Relaxed surfaces of V2C (P-3m1)

Miller indices refer to the conventional cell with roughly a = 2.9 Å, c = 4.5 Å. A slab's termination, or an adsorbate's site, needn't be the most stable one. Unless it was free, the lattice is the bulk crystal's, which may come from another functional.

A (0001) slab (3 C and 6 V atoms), relaxed in r2SCAN:
9
Lattice="2.8769 0 0 -1.4384 2.4914 0 0 0 25.8539" pbc="T T F"
V 1.438 0.83 7.31
C 0 0 8.39
V 0 1.661 9.545
V 1.438 0.83 11.79
C 0 0 12.927
V 0 1.661 14.064
V 1.438 0.83 16.309
C 0 0 17.464
V 0 1.661 18.544

A (01-11) slab (7 C and 14 V atoms), relaxed in r2SCAN:
21
Lattice="2.8769 0 0 -1.4384 5.1455 0 0 0 27.9841" pbc="T T F"
C 1.438 5.099 7.323
V 0 3.74 7.449
V 1.438 1.305 7.664
V 1.438 4.936 9.478
C 1.438 1.197 9.64
V 0 2.605 9.798
V 1.438 1.01 11.637
C 0 2.414 11.814
V 1.438 3.814 11.982
V 0 2.216 13.819
C 1.438 3.619 13.992
V 0 5.022 14.165
V 1.438 3.424 16.002
C 0 4.824 16.171
V 0 1.082 16.347
V 0 4.634 18.186
C 0 0.896 18.344
V 1.438 2.302 18.506
V 0 0.787 20.32
V 0 3.498 20.535
C 1.438 2.139 20.661

A (01-12) slab (9 C and 18 V atoms), relaxed in r2SCAN:
27
Lattice="2.8769 0 0 0 6.7155 0 0 0 28.5076" pbc="T T F"
V 1.438 1.299 7.404
C 0 6.66 7.497
V 1.438 5.362 8.016
V 0 3.228 8.958
C 1.438 1.848 9.27
V 0 0.477 9.577
V 1.438 5.084 10.605
C 0 3.701 10.911
V 1.438 2.32 11.204
V 0 0.21 12.291
C 1.438 5.545 12.584
V 0 4.161 12.872
V 1.438 2.062 13.96
C 0 0.679 14.254
V 1.438 6.011 14.548
V 0 3.912 15.635
C 1.438 2.528 15.923
V 0 1.148 16.217
V 1.438 5.754 17.303
C 0 4.373 17.597
V 1.438 2.99 17.903
V 0 0.881 18.93
C 1.438 6.225 19.237
V 0 4.846 19.55
V 1.438 2.711 20.492
C 0 1.413 21.011
V 1.438 0.059 21.104

A (01-13) slab (10 C and 20 V atoms), relaxed in r2SCAN:
30
Lattice="2.8769 0 0 -1.4384 8.7255 0 0 0 27.2339" pbc="T T F"
V 1.438 1.191 7.392
C 1.438 8.619 7.769
V 0 7.459 8.531
V 0 3.453 8.612
C 1.438 2.173 9.095
V 0 0.869 9.676
V 1.438 5.588 9.856
C 0 4.276 10.395
V 1.438 2.967 10.937
V 0 7.706 11.123
C 1.438 6.4 11.687
V 0 5.086 12.228
V 0 1.112 12.427
C 0 8.536 12.972
V 1.438 7.228 13.516
V 1.438 3.254 13.718
C 0 1.946 14.262
V 1.438 0.644 14.807
V 0 5.396 15.006
C 1.438 4.082 15.547
V 0 2.776 16.111
V 1.438 7.515 16.297
C 0 6.206 16.839
V 1.438 4.894 17.378
V 1.438 0.887 17.558
C 1.438 8.309 18.139
V 0 7.029 18.622
V 0 3.023 18.703
C 1.438 1.863 19.465
V 0 0.566 19.842
